Relaxed crystal structures

IrAsTe (Pca21), relaxed in r2SCAN:
{"group": "Pca2_1", "cell": {"a": 6.203, "b": 6.212, "c": 6.202}, "sites": [["Ir", "4a", 0.9893, 0.2645, 0], ["Te", "4a", 0.6184, 0.864, 0.6147], ["As", "4a", 0.3747, 0.6201, 0.3708]]}
